Relaxed surfaces of BiAs2In2 (P-6m2)

Miller indices refer to the conventional cell with roughly a = 4.2 Å, c = 8.5 Å. A slab's termination, or an adsorbate's site, needn't be the most stable one. Unless it was free, the lattice is the bulk crystal's, which may come from another functional.

A (0001) slab (4 As, 2 Bi and 4 In atoms), relaxed in r2SCAN+rVV10:
10
Lattice="4.0518 0 0 -2.0259 3.5089 0 0 0 30.7133" pbc="T T F"
In 2.026 1.17 7.053
As 0 2.339 8.809
Bi 0 0 10.529
As 0 2.339 12.673
In 2.026 1.17 13.957
In 2.026 1.17 16.756
As 0 2.339 18.04
Bi 0 0 20.185
As 0 2.339 21.905
In 2.026 1.17 23.66
